Relaxed crystal structures

CaSO4 (P6422), relaxed in PBE:
{"group": "P6_422", "cell": {"a": 7.063, "c": 6.358}, "sites": [["Ca", "3c", 0.5, 0, 0], ["S", "3d", 0.5, 0, 0.5], ["O", "12k", 0.136, 0.447, 0.6917]]}

CaSO4 (I41/a), relaxed in PBE:
{"group": "I4_1/a", "origin": 2, "cell": {"a": 4.896, "c": 11.9}, "sites": [["Ca", "4b", 0, 0.25, 0.625], ["S", "4a", 0, 0.25, 0.125], ["O", "16f", 0.1084, 0.0195, 0.1947]]}

CaSO4 (I41/amd), relaxed in PBE:
{"group": "I4_1/amd", "origin": 2, "cell": {"a": 7.131, "c": 6.097}, "sites": [["Ca", "4a", 0, 0.75, 0.125], ["S", "4b", 0, 0.25, 0.375], ["O", "16h", 0, 0.0829, 0.2266]]}

CaSO4 (P4/nbm), relaxed in PBE:
{"group": "P4/nbm", "origin": 2, "cell": {"a": 5.784, "c": 4.336}, "sites": [["Ca", "2a", 0.25, 0.25, 0], ["S", "2d", 0.75, 0.25, 0.5], ["O", "8m", 0.1048, 0.8952, 0.2889]]}

CaSO4 (I-42m), relaxed in PBE:
{"group": "I-42m", "cell": {"a": 5.017, "c": 6.235}, "sites": [["Ca", "2a", 0, 0, 0], ["S", "2b", 0, 0, 0.5], ["O", "8i", 0.1705, 0.1705, 0.3587]]}
